Crystal record: Cs4Ca2Cl4I3Br (Amm2)

This crystal was modelled from Cs2CaCl2I2 (I4/mmm; itself a constructed crystal) by replacing 25% of the I by Br in an ordered pattern.

Method
We optimised the atoms and lattice with plane-wave HSE06 in VASP, keeping the symmetry. For comparison we relaxed it with r2SCAN (VASP) and the machine-learned potential PET-OMAD-S.

Computing times, on virtual CPUs of a shared Intel Xeon server
Method | k-points | One run
HSE06 (VASP) | 2×2×2 | 5.5 min on 8 CPUs
r2SCAN (VASP) | 4×4×4 | 3.4 min on 6 CPUs
revTPSS (VASP) | 4×4×4 | 10 min on 2 CPUs
PBE0 (VASP) | 2×2×2 | 2.4 min on 16 CPUs
PET-OMAD-S | n/a | under 1 s on 1 CPU
One run is the wall time to compute the 14-atom cell from scratch, at fixed geometry with those k-points, plus any analysis of its bands, orbitals and charges, which differs between methods. Semilocal runs correct the energies, forces and stresses of HSE06 (VASP) for a coarse k-mesh, and a single run's time leaves them out.

Spin-orbit coupling is left out of the properties listed below, though the crystal holds I. The formation energy's elemental references include the Br2 molecule and the I2 molecule. The HSE06 k-mesh is coarse, which can put its gap about 0.05 eV off.

Structure
Orthorhombic, Amm2 (No. 38), with a = 7.770 Å, b = 7.771 Å, c = 19.128 Å
Cl 8f (0.250, 0.251, 0.0010)
Ca 2a (0, 0, 0.0045), 2b (1/2, 0, 0.5010)
Br 2a (0, 0, 0.1545)
I 2b (1/2, 0, 0.6652), 2b (1/2, 0, 0.3364), 2a (0, 0, 0.8381)
Cs 2a (0, 0, 0.3591), 2b (1/2, 0, 0.8689), 2b (1/2, 0, 0.1340), 2a (0, 0, 0.6344)

Properties
Property | Method and value
Band gap (eV) | HSE06 gives 5.34, r2SCAN gives 4.99
Formation energy (eV/atom) | HSE06 gives −2.147, r2SCAN gives −2.317, PET-OMAD-S gives −2.069
Volume per atom (Å³) | HSE06 gives 41.25, r2SCAN gives 40.46, PET-OMAD-S gives 38.58
Bulk modulus (GPa) | PET-OMAD-S gives 16

In HSE06 the gap is direct in this ordered cell; the valence edge is mainly I p; the conduction edge is mainly I s, Cs s and Cl s.

Stability
At 0 K, PET-OMAD-S finds no imaginary vibration in a supercell of 56 atoms.